Relaxed structures from a DFT study of interstitial Cl at the Lomer edge dislocation in Si (Fd-3m)

They can include metastable forms and reference structures, such as a clean host or a free molecule. Learned potentials proposed many of the starting structures, and made any amorphous part.

The defect in the dipole's cell (ClSi560, charge -3), relaxed in r2SCAN:
561
Lattice="19.118 -19.3038 -1.9265 19.1181 19.3038 1.9234 0 0 15.3992" pbc="T T T"
Si 29.399 -4.666 -0.061
Si 19.209 -17.248 -0.002
Si 21.225 -15.864 -0.006
Si 17.395 -15.844 -0.003
Si 15.897 -11.688 0
Si 19.64 -11.74 -0.003
Si 23.484 -11.732 -0.004
Si 12.128 -11.561 0.001
Si 25.465 -10.368 -0.002
Si 10.195 -10.296 0
Si 14.055 -10.298 0
Si 17.79 -10.324 -0.001
Si 21.567 -10.347 -0.002
Si 8.287 -6.472 -0.001
Si 12.132 -6.47 -0.002
Si 15.845 -6.306 -0.001
Si 19.548 -6.195 0.001
Si 23.402 -6.172 -0.001
Si 31.345 -6.102 -0.021
Si 27.365 -6.044 0.015
Si 10.209 -5.238 -0.002
Si 6.504 -5.022 -0.003
Si 13.915 -5.018 -0.002
Si 17.6 -4.812 0
Si 21.41 -4.799 0.001
Si 33.388 -4.762 -0.011
Si 25.297 -4.744 -0.017
Si 9.018 -1.243 -0.004
Si 11.4 -1.239 -0.003
Si 5.426 -0.762 -0.003
Si 14.98 -0.76 -0.002
Si 1.56 -0.706 -0.003
Si 18.808 -0.701 -0.004
Si 22.635 -0.651 -0.016
Si 35.931 -0.667 -0.005
Si 31.991 -0.559 -0.005
Si 18.867 -18.59 1.925
Si 17.587 -14.488 1.922
Si 21.407 -14.494 1.92
Si 19.54 -13.108 1.921
Si 23.41 -13.134 1.921
Si 15.822 -13.007 1.923
Si 10.203 -9.013 1.925
Si 14.061 -9.011 1.924
Si 17.796 -8.985 1.924
Si 21.568 -8.956 1.924
Si 25.458 -8.937 1.925
Si 29.322 -8.939 1.926
Si 8.27 -7.748 1.924
Si 12.136 -7.747 1.924
Si 15.906 -7.621 1.924
Si 19.644 -7.563 1.925
Si 23.487 -7.567 1.926
Si 27.392 -7.496 1.927
Si 10.213 -3.991 1.923
Si 6.605 -3.721 1.923
Si 13.823 -3.714 1.923
Si 17.393 -3.458 1.925
Si 29.931 -3.476 1.927
Si 21.171 -3.433 1.927
Si 25.003 -3.408 1.931
Si 33.673 -3.403 1.929
Si 8.525 -2.478 1.922
Si 11.899 -2.473 1.923
Si 5.012 -2.096 1.923
Si 15.418 -2.089 1.923
Si 19.183 -2.031 1.923
Si 22.973 -1.976 1.93
Si 31.858 -1.958 1.927
Si 35.681 -2.024 1.925
Cl 28.631 -1.694 1.935
Si 26.332 -1.518 1.928
Si 7.954 1.898 1.922
Si 12.449 1.9 1.922
Si 3.952 2.026 1.922
Si 16.422 2.033 1.921
Si 20.253 2.065 1.924
Si 34.524 2.096 1.924
Si 24.005 2.158 1.926
Si 30.965 2.448 1.928
Si 27.581 2.497 1.927
Si 10.206 3.115 1.922
Si 6.058 3.345 1.921
Si 14.337 3.356 1.921
Si 18.259 3.452 1.921
Si 22.037 3.507 1.922
Si 25.652 3.733 1.926
Si 32.899 3.694 1.926
Si 29.293 3.987 1.926
Si 8.266 7.484 1.924
Si 12.129 7.481 1.924
Si 16.028 7.568 1.922
Si 19.857 7.577 1.922
Si 23.602 7.628 1.924
Si 27.377 7.745 1.925
Si 10.204 8.924 1.924
Si 14.059 8.926 1.922
Si 17.94 8.964 1.923
Si 21.712 8.988 1.923
Si 25.452 9.009 1.923
Si 23.694 12.994 1.921
Si 16.145 13.116 1.918
Si 19.995 13.105 1.922
Si 18.136 14.494 1.923
Si 21.943 14.488 1.923
Si 19.212 -17.247 3.85
Si 21.227 -15.864 3.845
Si 17.398 -15.844 3.847
Si 15.897 -11.689 3.848
Si 19.64 -11.74 3.847
Si 23.485 -11.732 3.847
Si 10.196 -10.296 3.85
Si 14.055 -10.298 3.849
Si 17.789 -10.325 3.848
Si 21.567 -10.347 3.848
Si 8.288 -6.472 3.849
Si 12.133 -6.47 3.849
Si 15.845 -6.306 3.849
Si 27.365 -6.043 3.841
Si 10.21 -5.238 3.848
Si 6.504 -5.022 3.848
Si 13.916 -5.018 3.848
Si 9.019 -1.243 3.847
Si 11.4 -1.238 3.848
Si 5.426 -0.762 3.849
Si 14.981 -0.759 3.849
Si 7.561 0.548 3.847
Si 12.855 0.554 3.847
Si 3.619 0.673 3.847
Si 16.775 0.687 3.845
Si 30.462 1.193 3.843
Si 28.057 1.252 3.848
Si 10.199 4.575 3.848
Si 6.184 4.743 3.847
Si 14.206 4.747 3.848
Si 18.082 4.815 3.848
Si 33.007 5.007 3.847
Si 8.245 6.039 3.848
Si 12.158 6.04 3.849
Si 16.097 6.173 3.848
Si 19.937 6.217 3.849
Si 31.229 6.464 3.849
Si 21.725 10.322 3.849
Si 25.462 10.294 3.849
Si 23.618 11.682 3.848
Si 22.154 15.843 3.849
Si 20.356 17.253 3.848
Si 12.129 -11.562 3.851
Si 25.465 -10.367 3.85
Si 19.549 -6.195 3.85
Si 23.402 -6.172 3.854
Si 31.345 -6.1 3.879
Si 17.601 -4.812 3.85
Si 21.41 -4.799 3.852
Si 33.387 -4.761 3.867
Si 25.297 -4.745 3.875
Si 29.4 -4.663 3.917
Si 1.56 -0.706 3.852
Si 18.809 -0.7 3.853
Si 35.931 -0.667 3.857
Si 22.634 -0.65 3.875
Si 31.99 -0.559 3.86
Si 20.605 0.73 3.853
Si 34.114 0.761 3.85
Si 24.351 0.882 3.9
Si 21.878 4.847 3.854
Si 25.583 5.03 3.855
Si 29.303 5.234 3.852
Si 23.654 6.316 3.851
Si 27.379 6.468 3.851
Si 14.07 10.349 3.852
Si 17.955 10.348 3.85
Si 16.043 11.73 3.852
Si 19.881 11.742 3.85
Si 12.153 11.791 3.854
Si 18.372 15.855 3.852
Si 26.411 -0.378 3.973
Si 18.857 -18.592 5.773
Si 17.588 -14.488 5.773
Si 21.408 -14.493 5.771
Si 19.541 -13.107 5.771
Si 23.411 -13.133 5.772
Si 15.824 -13.007 5.772
Si 10.204 -9.013 5.775
Si 14.062 -9.012 5.775
Si 17.795 -8.986 5.774
Si 21.566 -8.957 5.774
Si 25.461 -8.931 5.774
Si 29.317 -8.932 5.777
Si 8.271 -7.748 5.774
Si 12.137 -7.747 5.774
Si 15.906 -7.622 5.774
Si 19.644 -7.564 5.775
Si 23.485 -7.569 5.779
Si 27.391 -7.48 5.778
Si 10.21 -3.99 5.773
Si 6.596 -3.719 5.773
Si 13.826 -3.713 5.773
Si 17.406 -3.457 5.776
Si 21.207 -3.436 5.779
Si 25.128 -3.342 5.788
Si 33.48 -3.349 5.783
Si 29.314 -3.094 5.766
Si 8.519 -2.477 5.772
Si 11.899 -2.474 5.773
Si 4.997 -2.096 5.773
Si 15.425 -2.09 5.772
Si 19.207 -2.039 5.772
Si 23.038 -2.011 5.781
Si 35.582 -2.021 5.778
Si 26.999 -1.878 5.763
Si 31.582 -1.904 5.781
Si 7.955 1.898 5.772
Si 12.451 1.899 5.773
Si 3.953 2.026 5.773
Si 16.426 2.031 5.773
Si 20.258 2.064 5.782
Si 34.529 2.096 5.776
Si 24.003 2.167 5.829
Si 30.98 2.446 5.762
Si 27.593 2.484 5.782
Si 10.206 3.114 5.773
Si 6.058 3.345 5.772
Si 14.339 3.353 5.772
Si 18.262 3.45 5.773
Si 22.038 3.509 5.79
Si 25.665 3.727 5.781
Si 32.907 3.698 5.768
Si 29.301 3.98 5.773
Si 8.266 7.484 5.774
Si 12.13 7.481 5.776
Si 16.029 7.568 5.776
Si 19.859 7.577 5.776
Si 23.603 7.628 5.777
Si 27.379 7.745 5.775
Si 10.204 8.924 5.779
Si 14.059 8.926 5.78
Si 17.941 8.964 5.777
Si 21.713 8.988 5.775
Si 25.454 9.008 5.775
Si 23.695 12.994 5.774
Si 16.145 13.117 5.788
Si 19.994 13.106 5.778
Si 18.136 14.494 5.779
Si 21.943 14.489 5.774
Si 19.21 -17.248 7.698
Si 21.226 -15.864 7.694
Si 17.396 -15.845 7.697
Si 15.897 -11.692 7.699
Si 19.64 -11.74 7.697
Si 23.486 -11.729 7.696
Si 12.131 -11.564 7.701
Si 25.465 -10.362 7.699
Si 10.2 -10.295 7.7
Si 14.056 -10.299 7.699
Si 17.788 -10.326 7.699
Si 21.566 -10.346 7.698
Si 8.284 -6.47 7.699
Si 12.131 -6.47 7.698
Si 15.844 -6.306 7.699
Si 19.546 -6.197 7.701
Si 23.4 -6.168 7.703
Si 27.346 -6.031 7.7
Si 31.271 -6.034 7.702
Si 10.207 -5.237 7.698
Si 6.499 -5.022 7.698
Si 13.914 -5.018 7.698
Si 17.6 -4.814 7.699
Si 21.409 -4.805 7.701
Si 25.29 -4.741 7.705
Si 33.336 -4.744 7.705
Si 29.307 -4.566 7.698
Si 9.019 -1.242 7.697
Si 11.402 -1.238 7.697
Si 5.422 -0.762 7.698
Si 14.991 -0.76 7.698
Si 1.551 -0.707 7.701
Si 18.837 -0.705 7.7
Si 22.687 -0.669 7.709
Si 35.913 -0.668 7.703
Si 26.621 -0.539 7.705
Si 31.961 -0.547 7.705
Si 7.559 0.547 7.697
Si 12.86 0.552 7.697
Si 3.614 0.672 7.696
Si 16.791 0.682 7.694
Si 20.643 0.718 7.698
Si 24.485 0.776 7.702
Si 34.1 0.761 7.698
Si 28.098 1.236 7.699
Si 30.485 1.23 7.701
Si 10.199 4.576 7.698
Si 6.184 4.744 7.697
Si 14.207 4.745 7.698
Si 18.085 4.813 7.7
Si 21.881 4.846 7.713
Si 25.593 5.028 7.705
Si 33.011 5.006 7.695
Si 29.309 5.229 7.699
Si 8.245 6.041 7.699
Si 12.158 6.04 7.701
Si 16.098 6.172 7.701
Si 19.94 6.217 7.704
Si 23.661 6.313 7.701
Si 27.387 6.467 7.7
Si 31.231 6.463 7.699
Si 14.071 10.348 7.713
Si 17.956 10.348 7.705
Si 21.726 10.323 7.7
Si 25.463 10.294 7.699
Si 16.043 11.726 7.712
Si 19.882 11.741 7.703
Si 23.619 11.681 7.699
Si 12.157 11.786 7.73
Si 22.128 15.846 7.699
Si 18.305 15.867 7.704
Si 20.319 17.254 7.699
Si 18.857 -18.592 9.621
Si 17.588 -14.488 9.622
Si 21.409 -14.493 9.619
Si 19.541 -13.108 9.621
Si 23.412 -13.132 9.62
Si 15.824 -13.006 9.627
Si 10.203 -9.012 9.625
Si 14.061 -9.012 9.624
Si 17.793 -8.987 9.624
Si 21.566 -8.957 9.624
Si 25.458 -8.928 9.625
Si 29.309 -8.924 9.626
Si 8.269 -7.747 9.624
Si 12.136 -7.747 9.624
Si 15.905 -7.622 9.624
Si 19.642 -7.566 9.625
Si 23.483 -7.568 9.626
Si 27.385 -7.476 9.626
Si 10.21 -3.99 9.622
Si 6.594 -3.718 9.622
Si 13.827 -3.713 9.623
Si 17.41 -3.457 9.624
Si 21.217 -3.436 9.626
Si 25.149 -3.346 9.63
Si 33.463 -3.343 9.629
Si 29.299 -3.104 9.63
Si 8.519 -2.476 9.621
Si 11.899 -2.474 9.622
Si 4.994 -2.097 9.623
Si 15.428 -2.091 9.622
Si 19.215 -2.044 9.622
Si 23.058 -2.021 9.627
Si 35.571 -2.022 9.625
Si 27.038 -1.893 9.627
Si 31.563 -1.9 9.627
Si 7.954 1.898 9.621
Si 12.454 1.898 9.622
Si 3.951 2.025 9.622
Si 16.435 2.027 9.62
Si 20.275 2.055 9.623
Si 24.061 2.107 9.624
Si 34.526 2.096 9.623
Si 27.604 2.473 9.626
Si 30.989 2.465 9.627
Si 10.207 3.114 9.622
Si 6.058 3.344 9.621
Si 14.344 3.35 9.621
Si 18.274 3.443 9.62
Si 22.078 3.471 9.621
Si 25.677 3.715 9.624
Si 32.916 3.708 9.625
Si 29.301 3.982 9.626
Si 8.265 7.487 9.625
Si 12.126 7.483 9.626
Si 16.027 7.569 9.628
Si 19.857 7.581 9.624
Si 23.607 7.628 9.624
Si 27.385 7.744 9.624
Si 10.2 8.929 9.629
Si 14.057 8.927 9.635
Si 17.939 8.966 9.628
Si 21.715 8.987 9.624
Si 25.458 9.007 9.624
Si 23.688 12.997 9.623
Si 16.111 13.137 9.63
Si 19.979 13.112 9.626
Si 18.113 14.498 9.627
Si 21.932 14.489 9.624
Si 19.212 -17.247 11.545
Si 21.227 -15.863 11.543
Si 17.398 -15.844 11.546
Si 19.64 -11.74 11.547
Si 23.485 -11.73 11.546
Si 25.465 -10.363 11.548
Si 10.196 -10.296 11.549
Si 14.055 -10.299 11.549
Si 17.789 -10.325 11.55
Si 21.566 -10.347 11.547
Si 8.284 -6.471 11.548
Si 12.131 -6.47 11.548
Si 15.843 -6.306 11.548
Si 19.546 -6.197 11.549
Si 10.207 -5.237 11.547
Si 6.499 -5.022 11.547
Si 13.914 -5.018 11.547
Si 17.6 -4.813 11.549
Si 21.408 -4.804 11.55
Si 33.336 -4.744 11.55
Si 9.019 -1.242 11.546
Si 11.402 -1.238 11.547
Si 5.422 -0.763 11.547
Si 14.99 -0.76 11.547
Si 1.551 -0.707 11.548
Si 18.837 -0.706 11.547
Si 22.688 -0.67 11.548
Si 35.913 -0.668 11.548
Si 26.622 -0.54 11.55
Si 31.961 -0.547 11.55
Si 7.559 0.547 11.546
Si 12.86 0.552 11.546
Si 3.614 0.672 11.545
Si 16.791 0.682 11.545
Si 20.643 0.718 11.546
Si 24.485 0.776 11.545
Si 34.1 0.761 11.547
Si 10.198 4.576 11.547
Si 6.184 4.744 11.546
Si 14.207 4.745 11.546
Si 18.088 4.811 11.544
Si 21.885 4.844 11.531
Si 25.594 5.027 11.544
Si 8.244 6.041 11.548
Si 12.157 6.039 11.548
Si 16.1 6.167 11.547
Si 19.943 6.213 11.541
Si 23.662 6.311 11.546
Si 27.388 6.466 11.549
Si 31.232 6.463 11.55
Si 21.721 10.325 11.547
Si 25.461 10.295 11.547
Si 19.875 11.744 11.549
Si 23.615 11.682 11.547
Si 22.124 15.846 11.549
Si 20.313 17.253 11.547
Si 15.897 -11.69 11.552
Si 12.129 -11.562 11.55
Si 23.4 -6.168 11.55
Si 27.347 -6.032 11.556
Si 31.271 -6.034 11.555
Si 25.291 -4.742 11.551
Si 29.307 -4.568 11.559
Si 28.098 1.236 11.554
Si 30.485 1.23 11.555
Si 33.011 5.006 11.555
Si 29.31 5.228 11.552
Si 14.05 10.371 11.552
Si 17.945 10.356 11.55
Si 16.029 11.737 11.552
Si 12.127 11.824 11.554
Si 18.296 15.869 11.552
Si 24.007 2.165 13.421
Si 18.867 -18.59 13.469
Si 17.587 -14.488 13.472
Si 21.407 -14.494 13.469
Si 19.54 -13.108 13.471
Si 23.41 -13.134 13.469
Si 15.822 -13.007 13.476
Si 10.203 -9.013 13.474
Si 14.061 -9.011 13.474
Si 17.795 -8.985 13.474
Si 21.566 -8.957 13.473
Si 25.461 -8.932 13.475
Si 29.318 -8.933 13.475
Si 8.27 -7.748 13.473
Si 12.136 -7.748 13.473
Si 15.906 -7.622 13.473
Si 19.644 -7.564 13.475
Si 23.485 -7.57 13.472
Si 27.391 -7.481 13.475
Si 10.21 -3.99 13.472
Si 6.596 -3.719 13.472
Si 13.825 -3.713 13.472
Si 17.405 -3.457 13.474
Si 21.206 -3.436 13.474
Si 25.129 -3.342 13.471
Si 33.48 -3.349 13.474
Si 29.314 -3.097 13.494
Si 8.519 -2.477 13.471
Si 11.899 -2.474 13.472
Si 4.997 -2.096 13.472
Si 15.424 -2.09 13.473
Si 19.206 -2.04 13.474
Si 23.037 -2.012 13.475
Si 35.582 -2.021 13.472
Si 27 -1.879 13.491
Si 31.582 -1.904 13.474
Si 7.954 1.898 13.471
Si 12.45 1.899 13.471
Si 3.952 2.026 13.47
Si 16.426 2.03 13.469
Si 20.26 2.062 13.464
Si 34.529 2.096 13.471
Si 30.981 2.446 13.493
Si 27.595 2.485 13.471
Si 10.206 3.115 13.471
Si 6.058 3.345 13.47
Si 14.339 3.352 13.47
Si 18.263 3.448 13.469
Si 22.041 3.507 13.455
Si 25.667 3.727 13.469
Si 32.908 3.698 13.482
Si 29.303 3.98 13.48
Si 8.265 7.486 13.473
Si 12.126 7.483 13.472
Si 16.028 7.567 13.469
Si 19.859 7.575 13.467
Si 23.604 7.627 13.469
Si 27.379 7.744 13.473
Si 10.2 8.93 13.473
Si 14.058 8.926 13.466
Si 17.941 8.962 13.468
Si 21.714 8.987 13.47
Si 25.454 9.008 13.471
Si 23.688 12.996 13.471
Si 16.111 13.137 13.476
Si 19.979 13.111 13.474
Si 18.113 14.497 13.475
Si 21.933 14.489 13.473
Si 26.415 -0.381 15.284
Si 7.561 0.547 15.396
Si 12.855 0.553 15.396
Si 3.619 0.673 15.394
Si 16.775 0.687 15.396
Si 20.605 0.729 15.393
Si 34.115 0.762 15.396
Si 24.353 0.88 15.351
Si 30.463 1.194 15.413
Si 28.059 1.252 15.406
Si 10.198 4.576 15.397
Si 6.184 4.743 15.395
Si 14.205 4.747 15.395
Si 18.082 4.815 15.395
Si 21.878 4.847 15.391
Si 25.583 5.03 15.395
Si 33.007 5.007 15.403
Si 29.303 5.234 15.4
Si 8.245 6.04 15.396
Si 12.157 6.041 15.395
Si 16.096 6.173 15.395
Si 19.937 6.217 15.393
Si 23.654 6.316 15.396
Si 27.379 6.468 15.399
Si 31.229 6.465 15.399
Si 14.071 10.347 15.39
Si 17.957 10.346 15.394
Si 21.726 10.321 15.395
Si 25.462 10.293 15.397
Si 16.044 11.724 15.391
Si 19.882 11.74 15.396
Si 23.618 11.681 15.395
Si 12.158 11.785 15.377
Si 22.128 15.846 15.398
Si 18.305 15.867 15.4
Si 20.319 17.253 15.396
